Relaxed surfaces of Nb3Te4 (P63/m)

Miller indices refer to the conventional cell with roughly a = 10.7 Å, c = 3.7 Å. A slab's termination, or an adsorbate's site, needn't be the most stable one. Unless it was free, the lattice is the bulk crystal's, which may come from another functional.

A (10-10) slab with CO added as an adsorbate (CNb12OTe16), relaxed in RPBE with the first 18 atoms held:
30
Lattice="7.3333 0 0 0 10.9347 0 0 0 22.6147" pbc="T T F"
Te 0.917 3.259 6.175
Te 4.583 3.259 6.175
Te 2.75 0.015 6.529
Te 6.417 0.015 6.529
Te 2.75 6.756 6.664
Te 6.417 6.756 6.664
Nb 0.917 8.824 7.28
Nb 4.583 8.824 7.28
Nb 2.75 3.972 8.179
Nb 6.417 3.972 8.179
Nb 0.917 1.564 8.381
Nb 4.583 1.564 8.381
Nb 2.75 7.705 9.342
Nb 6.417 7.705 9.342
Te 0.917 9.798 9.788
Te 4.583 9.798 9.788
Te 0.917 5.467 9.856
Te 4.583 5.467 9.856
Te 2.752 2.236 10.399
Te 6.412 2.232 10.398
Nb 6.358 4.787 12.025
Nb 2.816 4.717 12.053
Te 6.399 7.69 12.291
Te 2.805 7.499 12.604
Te 4.569 3.333 13.716
Te 0.901 3.423 13.693
Nb 4.866 6.04 13.922
Nb 0.662 6.164 13.896
C 6.634 5.97 15.384
O 5.612 5.931 16.077
